Relaxed structures: amorphous Zr42Ti35Ta23 oxide

A learned potential made each cell by melting and quenching, and DFT then relaxed it at 0 K.

A cell of the glass, with its volume free (O68Ta8Ti11Zr13), relaxed in r2SCAN+rVV10:
100
Lattice="10.8209 0 0 0 10.8209 0 0 0 10.8209" pbc="T T T"
O 6.798 5.678 0.031
O 6.256 0.056 0.065
O 0.387 9.503 0.196
Ti 9.937 10.775 0.179
O 2.228 3.497 0.483
O 9.139 4.344 0.604
O 7.296 2.755 0.74
O 10.736 2.03 0.839
O 9.742 7.032 0.752
Ti 1.986 1.71 0.929
O 1.916 7.337 0.939
Ti 4.681 10.571 0.885
O 3.97 1.518 1.037
O 6.969 7.968 1.024
Ti 5.556 2.745 1.342
O 4.56 7.442 1.31
Ti 2.159 5.564 1.395
O 8.761 0.395 1.565
O 0.51 4.928 1.621
Ti 6.223 6.305 1.666
Ti 7.466 9.688 1.675
Zr 8.975 2.435 1.908
O 5.321 4.424 1.979
Ti 9.532 5.611 2.12
O 3.154 9.771 2.163
O 5.666 9.838 2.328
O 7.806 6.005 2.506
O 1.683 1.079 2.662
O 6.146 1.899 2.893
O 2.929 5.563 3.002
O 0.06 9.159 3.013
O 8.198 9.068 3.132
O 9.444 3.966 3.174
Zr 4.414 8.371 3.236
Ta 1.641 9.973 3.378
O 5.347 6.495 3.489
O 3.702 3.015 3.688
O 8.685 1.675 3.809
Ta 4.476 4.753 3.894
O 10.103 6.3 3.933
Zr 9.56 8.221 4.397
O 2.644 8.612 4.41
O 6.317 4.036 4.53
Ta 7.025 1.955 4.576
Zr 2.317 1.965 4.679
O 5.504 8.782 4.813
O 1.087 3.625 4.943
O 1.376 0.128 4.969
O 6.727 0.218 5.136
O 3.928 0.434 5.15
Zr 9.975 4.546 5.13
O 3.894 5.126 5.642
O 0.126 8.625 5.778
O 8.395 3.017 6.003
O 8.3 8.159 5.959
Ta 5.167 10.227 5.981
O 8.389 5.491 6.09
O 5.867 2.385 6.268
Ti 6.89 4.431 6.289
Zr 1.91 8.75 6.469
O 2.667 2.46 6.611
O 6.195 6.284 6.653
O 2.279 6.748 6.742
Zr 1.945 4.544 6.776
O 0.083 5.028 6.832
O 4.078 8.757 6.872
Zr 4.308 6.76 7.214
Ti 7.813 7.069 7.241
O 8.367 0.091 7.308
O 0.28 1.653 7.436
O 2.172 10.466 7.63
Zr 9.162 1.835 7.669
O 5.663 0.131 7.783
Ti 5.621 2.091 8.021
O 6.378 4.006 8.025
O 3.668 4.923 8.141
Ta 1.999 1.378 8.173
O 7.243 8.404 8.551
O 3.853 2.082 8.786
O 1.672 3.495 8.798
O 8.166 5.89 8.78
O 7.214 1.876 8.917
O 9.873 7.898 9.029
Zr 7.463 10.465 9.021
O 9.385 3.409 9.068
O 4.744 7.176 9.123
O 2.035 7.977 9.233
O 9.397 0.693 9.497
Ta 3.492 3.935 9.696
Zr 7.507 4.046 9.8
O 0.657 5.743 9.952
O 1.728 1.019 10.107
Zr 8.112 7.366 10.218
O 5.255 3.459 10.299
Ta 0.394 7.68 10.257
Zr 0.077 3.951 10.368
Ta 3.558 7.714 10.446
O 3.935 9.566 10.411
O 3.419 5.574 10.711
O 8.483 9.488 10.689

A cell of the glass, with its volume free (O67Ta6Ti12Zr14), relaxed in r2SCAN+rVV10:
99
Lattice="10.5928 0 0 0 10.5928 0 0 0 10.5928" pbc="T T T"
Ti 5.6 3.452 0.072
O 0.163 6.185 0.264
O 1.072 2.818 0.443
O 5.426 10.195 0.448
Zr 7.155 0.621 0.474
O 0.092 10.319 0.637
Zr 6.302 6.757 1.07
Ta 3.15 7.416 1.071
Ti 4.045 0.436 1.216
O 6.217 4.725 1.188
O 9.348 3.324 1.298
O 2.905 9.496 1.258
O 5.512 2.061 1.414
Ti 9.647 5.227 1.38
O 1.359 7.779 1.788
O 7.286 8.401 1.805
O 4.754 7.742 1.971
O 2.836 5.855 2.054
Ta 1.009 9.584 2.113
O 7.919 0.582 2.291
Zr 0.365 2.645 2.341
O 8.308 6.102 2.281
O 1.532 0.941 2.449
O 0.592 4.73 2.463
O 9.899 8.855 2.789
O 4.03 0.86 3.085
O 3.672 3.783 3.14
Ta 8.303 8.178 3.347
O 7.352 3.018 3.446
Zr 5.245 2.593 3.525
Ta 2.285 4.964 3.667
O 9.864 1.638 3.799
Ti 7.958 1.312 3.945
O 6.403 6.814 4.013
O 1.634 9.573 4.036
O 1.408 3.087 4.109
Zr 2.381 1.135 4.353
Zr 7.568 4.966 4.358
O 3.394 6.885 4.404
O 9.499 4.271 4.542
O 6.261 0.996 4.605
O 1.002 6.264 4.625
O 8.822 6.849 4.632
O 8.168 9.592 4.713
O 5.703 4.245 4.934
Ta 5.046 7.301 5.24
O 4.058 2.187 5.324
Zr 1.794 8.022 5.348
Ti 10.17 2.68 5.4
O 5.34 9.088 5.41
O 2.937 4.587 5.674
O 3.007 0.002 5.901
O 8.556 1.955 5.905
O 0.971 1.421 6.019
Zr 10.034 5.888 5.998
O 10.466 8.237 6.11
Zr 5.046 0.421 6.219
O 7.958 5.206 6.356
Ti 8.897 9.125 6.372
O 0.318 4.021 6.546
Zr 4.708 3.848 6.654
O 5.435 6.283 6.779
O 3.254 8.102 6.761
O 5.914 2.239 7.091
O 1.351 6.381 7.23
Ti 1.921 4.588 7.323
O 7.816 8.009 7.324
Ti 2.076 0.959 7.465
O 9.199 10.538 7.469
O 6.546 10.369 7.583
O 2.911 2.743 7.821
Zr 7.705 1.613 7.864
O 3.877 0.107 8.088
O 3.578 5.208 8.095
O 9.688 6.138 8.061
O 8.656 3.39 8.186
O 1.506 9.882 8.178
Ti 3.238 8.998 8.326
Zr 7.867 5.338 8.417
Ti 6.811 8.815 8.65
Ti 4.901 6.228 8.748
O 4.964 8.27 8.707
O 0.789 1.624 8.784
O 5.911 4.561 8.761
O 1.102 4.429 9.059
Ta 0.622 6.765 9.152
O 10.302 8.341 9.19
Zr 10.311 10.372 9.287
O 6.865 6.898 9.595
O 6.6 2.115 9.725
O 2.388 7.657 9.651
O 8.951 1.344 9.781
Ti 2.46 2.794 9.812
Zr 9.953 3.17 9.793
O 7.848 9.652 9.853
O 8.778 4.876 10.211
O 3.835 3.753 10.441
O 3.153 1.253 10.453
O 4.467 6.404 10.517

A cell of the glass, with its volume free (O68Ta8Ti11Zr13), relaxed in r2SCAN+rVV10:
100
Lattice="10.7427 0 0 0 10.7427 0 0 0 10.7427" pbc="T T T"
O 3.785 10.608 0.066
Ta 5.604 7.521 0.208
Zr 6.463 2.686 0.533
O 7.449 0.756 0.562
O 8.102 3.884 0.627
Zr 2.125 6.734 0.636
O 8.712 6.69 0.551
O 9.55 9.367 0.62
O 2.876 3.248 0.691
O 6.727 9.022 0.694
O 3.732 8.002 0.815
O 1.4 8.845 1.094
O 5.719 4.13 1.702
Zr 7.442 5.522 1.745
Ta 9.921 7.801 1.686
Ta 3.074 9.776 1.67
Ti 6.589 10.453 1.91
O 2.972 5.698 2.025
O 5.702 6.727 2.007
O 0.436 6.284 2.057
O 2.491 0.739 2.222
O 5.759 1.447 2.193
Ti 2.362 2.601 2.21
O 0.78 3.345 2.609
O 4.856 9.708 2.557
O 8.433 7.352 2.886
O 9.072 4.825 3.028
Zr 4.495 5.255 3.145
O 7.712 10.235 3.235
O 3.814 3.136 3.308
O 10.565 8.595 3.347
O 8.59 2.283 3.377
O 2.548 8.924 3.442
Ta 0.298 4.947 3.599
Ti 5.182 2.002 3.83
O 6.67 4.96 3.804
Zr 9.212 0.573 4.116
O 0.499 0.38 4.2
O 2.055 4.835 4.411
O 4.814 7.126 4.351
Ta 8.154 3.763 4.516
Zr 4.322 9.052 4.511
Ti 0.979 9.492 4.638
O 4.781 0.473 4.754
O 6.507 2.565 4.836
Zr 9.046 7.584 4.839
O 10.665 6.383 4.9
O 10.115 3.83 5.034
O 4.501 4.852 5.319
O 9.537 9.508 5.336
O 8.283 5.713 5.522
Zr 6.198 6.09 5.565
O 2.706 10.053 5.567
O 7.083 7.974 5.707
O 2.987 2.394 5.931
O 8.813 1.121 5.976
Ti 2.787 4.28 6.052
Ti 3.745 0.847 6.327
O 7.969 3.589 6.53
O 0.833 9.016 6.542
O 4.677 9.077 6.548
O 1.213 4.696 6.859
Zr 9.962 4.911 6.871
O 2.994 7.104 7.135
Zr 9.856 10.365 7.182
Ti 2.54 8.911 7.331
O 5.28 1.41 7.351
Zr 7.401 1.808 7.378
O 9.683 6.981 7.41
O 0.589 0.936 7.469
O 5.819 6.404 7.486
O 7.725 9.983 7.478
Zr 6.305 8.575 7.594
O 3.761 4.479 7.884
O 3.275 10.619 7.944
O 10.031 3.145 8.079
Ti 4.095 6.285 8.285
O 8.881 0.887 8.723
O 2.716 2.014 8.935
O 9.878 9.168 8.915
Ta 0.71 2.064 9.005
O 9.139 5.228 9.037
O 1.912 8.747 9.048
O 7.317 2.793 9.193
O 4.833 7.909 9.17
O 5.995 10.425 9.21
Ta 4.409 0.744 9.253
Ta 9.308 7.098 9.273
O 7.607 8.029 9.26
O 1.354 3.958 9.401
Ti 3.075 3.783 9.616
Ti 8.993 3.457 9.716
Zr 8.042 10.125 9.825
O 4.898 2.436 10.009
O 3.272 5.802 9.976
O 0.888 0.404 10.114
Ti 0.619 9.423 10.141
O 0.182 7.252 10.383
O 10.26 2.48 10.509
O 6.342 5.926 10.473

A cell of the glass, with its volume free (O70Ta8Ti11Zr14), relaxed in r2SCAN+rVV10:
103
Lattice="10.8649 0 0 0 10.8649 0 0 0 10.8649" pbc="T T T"
O 8.844 7.581 0.124
O 1.82 7.955 0.087
O 1.696 2.5 0.197
Ti 10.713 7.359 0.312
O 8.597 2.626 0.422
O 7.112 9.942 0.418
Ta 1.383 9.911 0.473
Ti 4.517 1.174 0.593
Ti 3.619 4.074 0.642
Ti 7.53 0.997 0.729
Ti 0.593 4.309 0.783
O 6.234 7.393 0.934
O 4.496 5.47 1.132
O 2.87 0.393 1.157
O 7.553 4.863 1.211
O 10.351 5.679 1.198
O 0.275 0.3 1.273
O 4.243 8.823 1.294
O 4.654 2.755 1.636
Zr 8.017 6.597 1.774
O 10.616 3.163 1.92
O 5.22 0.382 2.061
O 2.264 3.964 2.073
O 10.697 7.963 2.16
O 2.001 9.256 2.328
Zr 1.228 1.703 2.418
O 7.397 1.721 2.449
Zr 8.48 3.526 2.45
Zr 4.776 7.111 2.449
Ti 3.578 10.179 2.716
O 2.703 6.639 2.835
Ti 5.533 2.257 3.328
Ti 1.181 7.606 3.3
O 8.578 5.502 3.438
O 6.623 7.075 3.399
O 2.684 0.651 3.64
O 6.64 3.703 3.747
O 10.809 1.157 3.794
O 4.531 8.954 3.829
Ta 2.776 4.803 3.87
O 4.605 5.571 3.882
O 0.728 5.702 3.859
O 4.075 3.155 4.067
O 9.55 3.492 4.257
O 1.734 3.017 4.498
O 5.123 0.908 4.643
Ti 10.003 5.317 4.757
Zr 6.514 5.55 4.765
O 1.574 8.563 4.807
O 9.632 7.166 5.079
Zr 3.249 1.685 5.437
Zr 10.787 2.339 5.361
O 7.363 10.192 5.409
Zr 5.342 9.839 5.468
O 2.645 5.236 5.647
O 7.959 4.873 6.04
Ta 1.292 9.854 6.145
O 3.4 10.471 6.071
O 1.323 0.953 6.205
O 10.793 4.493 6.238
O 10.344 9.456 6.281
O 9.357 1.328 6.408
O 6.805 2.149 6.36
O 5.254 5.694 6.479
O 7.137 7.554 6.465
Ta 8.99 8.024 6.602
Ta 7.789 0.462 6.85
O 4.232 2.933 6.805
O 4.684 8.566 6.972
Ti 7.611 3.554 7.233
Zr 3.538 4.754 7.334
O 5.756 0.108 7.487
O 1.879 9.121 7.727
O 9.63 6.816 7.799
O 1.938 6.1 7.95
Zr 5.603 7.125 7.936
O 8.445 9.738 7.913
O 3.386 1.149 8.141
O 1.793 3.506 8.178
O 9.226 3.705 8.178
Zr 0.086 5.042 8.237
Zr 3.671 9.977 8.261
Zr 5.42 2.012 8.427
O 6.24 3.881 8.358
O 7.775 1.726 8.537
O 0.116 1.482 8.938
O 4.213 5.834 8.936
Ta 1.971 1.934 9.276
O 6.752 8.21 9.304
O 4.116 8.191 9.452
Ta 9.391 2.289 9.577
Ti 2.467 6.665 9.628
O 0.39 6.45 9.705
O 2.063 10.737 9.751
Zr 8.615 9.347 9.915
O 3.949 2.68 9.981
O 10.595 3.882 10.042
O 4.748 10.594 10.064
O 8.94 0.447 10.368
O 10.61 9.223 10.41
O 6.213 1.632 10.582
O 2.242 5.108 10.642
Ta 5.514 8.867 10.729

A cell of the glass, with its volume free (O70Ta8Ti11Zr14), relaxed in r2SCAN+rVV10:
103
Lattice="10.7655 0 0 0 10.7655 0 0 0 10.7655" pbc="T T T"
O 5.761 3.18 0.298
O 3.842 5.218 0.307
O 10.671 6.361 0.345
O 2.369 2.868 0.437
O 9.372 0.23 0.681
O 6.691 10.519 0.741
Ta 4.932 9.838 0.782
O 3.812 0.631 1.039
Zr 9.126 2.297 0.961
O 5.667 7.877 0.964
O 8.223 4.125 1.119
O 8.311 6.722 1.15
Ti 1.536 8.478 1.238
O 3.397 8.568 1.317
Ti 2.246 1.254 1.516
O 1.37 10.366 1.547
Zr 4.14 6.562 1.83
O 7.443 1.862 2.059
O 5.851 5.439 2.095
Ta 6.456 3.705 2.15
O 2.017 6.782 2.205
O 10.672 8.401 2.153
O 10.627 1.992 2.341
Zr 10.203 10.406 2.526
O 8.42 9.37 2.736
O 4.81 2.949 2.882
Zr 9.196 7.173 2.892
O 5.213 10.017 2.855
Zr 7.098 0.108 3.086
O 2.473 1.654 3.273
O 10.24 5.259 3.287
O 7.545 3.841 3.726
O 3.512 5.18 3.658
O 4.649 7.332 3.729
Zr 1.401 5.929 3.907
O 8.998 0.799 3.955
Zr 10.336 3.193 4.056
O 1.496 3.841 4.088
O 7.637 7.289 4.078
Ta 3.462 3.195 4.214
O 0.513 10.342 4.152
Ti 4.736 9.044 4.378
O 0.084 7.369 4.665
O 6.587 1.422 4.849
O 3.104 9.543 4.774
O 6.548 9.734 4.933
O 5.14 4.167 5.209
Zr 1.984 0.355 5.287
O 3.717 1.623 5.343
Ti 4.59 6.047 5.275
O 0.285 1.777 5.394
Ti 9.792 0.33 5.57
Zr 7.048 3.339 5.606
O 2.588 6.368 5.621
O 8.974 9.229 5.575
O 9.158 3.75 5.686
Ta 7.331 7.881 5.843
O 5.18 7.936 5.971
O 6.55 5.975 6.114
Ti 10.288 8.123 6.223
O 2.932 3.67 6.287
O 0.45 9.988 6.502
Ta 6.619 0.275 6.559
O 8.462 1.004 6.6
O 0.519 5.198 6.659
O 8.826 7.004 6.694
O 4.754 10.684 7.028
O 5.924 2.181 7.088
Ta 2.38 5.242 7.229
O 4.236 5.941 7.251
O 6.938 9.197 7.28
O 2.17 0.801 7.409
Zr 3.774 2.005 7.45
Ti 9.72 4.387 7.379
O 7.665 3.985 7.748
Zr 4.643 8.812 7.942
O 2.716 8.856 7.933
O 0.148 8.012 7.993
O 10.603 3.007 8.124
Zr 6.225 5.586 8.128
Zr 1.124 9.976 8.479
O 6.887 0.447 8.658
O 2.554 3.531 8.704
O 5.117 4.109 8.799
O 9.794 10.393 8.786
O 9.844 5.56 8.925
O 1.951 5.991 8.961
O 5.804 7.35 9.01
Zr 6.503 2.458 9.128
O 4.501 1.806 9.328
Ti 0.475 6.876 9.409
Ta 1.018 2.767 9.634
O 4.656 9.687 9.743
O 7.476 5.68 9.842
Ta 8.327 10.561 9.838
O 1.087 0.959 9.903
O 8.307 1.933 9.929
O 8.065 8.675 10.007
O 1.164 8.554 10.227
Ti 4.036 3.595 10.366
Ti 7.011 7.359 10.597
O 10.467 3.617 10.734
Ti 9.193 5.337 10.76

A cell of the glass, with its volume free (O67Ta6Ti12Zr14), relaxed in r2SCAN+rVV10:
99
Lattice="10.5702 0 0 0 10.5702 0 0 0 10.5702" pbc="T T T"
O 10.183 2.047 0.013
O 7.877 5.203 0.055
O 10.302 4.925 0.288
O 2.69 5.185 0.292
O 7.869 2.527 0.411
Zr 3.288 1.717 0.509
Ti 9.31 6.346 0.643
Zr 2.285 7.082 0.619
O 6.625 10.408 0.645
O 0.318 7.682 0.727
Zr 6.126 4.493 0.771
O 5.339 2.275 0.961
O 1.736 2.979 1.053
Zr 5.065 8.818 1.075
O 8.637 9.04 1.076
O 3.799 10.297 1.462
Ta 9.21 1.961 1.74
Ti 2.371 4.233 2.116
O 4.311 4.426 2.061
O 6.262 6.361 2.073
O 9.904 0.283 2.215
Ti 7.65 10.102 2.333
O 1.777 6.061 2.418
O 9.087 6.793 2.437
O 3.859 7.444 2.358
Zr 10.353 8.711 2.453
O 1.8 8.995 2.49
O 3.356 1.934 2.606
O 7.538 1.319 2.664
O 6.777 3.845 2.681
O 6.287 8.95 2.761
O 9.397 3.373 2.906
Zr 5.317 2.454 3.137
Zr 2.983 0.001 3.413
Zr 7.461 7.331 3.563
Zr 5.018 5.688 3.677
Ti 2.402 7.411 3.669
O 8.591 9.106 3.657
O 1.952 3.808 3.886
O 0.535 7.583 4.115
O 4.807 0.71 4.219
Ti 8.072 3.683 4.287
O 1.378 0.613 4.352
O 4.502 3.881 4.499
O 7.018 5.387 4.559
O 3.323 8.859 4.678
O 3.23 6.06 4.754
O 5.659 7.426 4.818
O 6.76 2.489 4.937
O 9.196 5.009 5.342
O 9.509 2.687 5.448
Ta 2.768 4.144 5.544
O 8.486 7.461 5.508
Ti 10.45 6.854 5.779
O 9.231 10.564 5.783
Zr 0.289 1.128 5.891
Ti 4.702 8.637 5.948
O 1.063 5.33 5.983
O 6.393 9.801 6.031
Zr 5.471 1.177 6.101
Ti 8.167 9.246 6.171
O 1.369 2.939 6.296
O 3.982 2.685 6.535
Ta 10.269 4.008 6.719
Zr 7.613 5.769 6.7
O 0.503 8.276 6.65
O 5.936 4.663 6.932
O 4.06 10.347 6.871
O 4.198 7.696 7.363
O 1.318 0.419 7.516
O 3.197 4.834 7.532
O 9.783 6.254 7.456
O 6.69 7.126 7.741
O 8.516 4.172 7.776
O 5.862 1.867 7.935
O 9.94 2.06 7.942
O 8.522 8.942 7.88
Ta 4.852 3.698 8.088
Ti 2.876 10.392 8.417
O 0.537 4.094 8.599
Zr 0.181 7.948 8.606
Ti 5.227 7.139 8.829
O 2.089 8.946 8.912
O 7.723 0.474 9.117
Ti 0.219 0.925 9.121
Ti 2.157 4.748 9.12
O 1.53 6.522 9.193
O 3.467 3.161 9.464
O 6.26 3.407 9.525
O 5.061 5.45 9.456
O 10.107 9.855 9.533
O 4.539 0.515 9.624
Zr 9.172 3.701 9.656
O 8.982 7.437 9.711
Ta 8.046 9.24 9.794
O 1.945 0.81 9.867
Ta 6.253 1.43 9.873
O 6.362 8.283 9.96
O 3.983 7.8 10.279
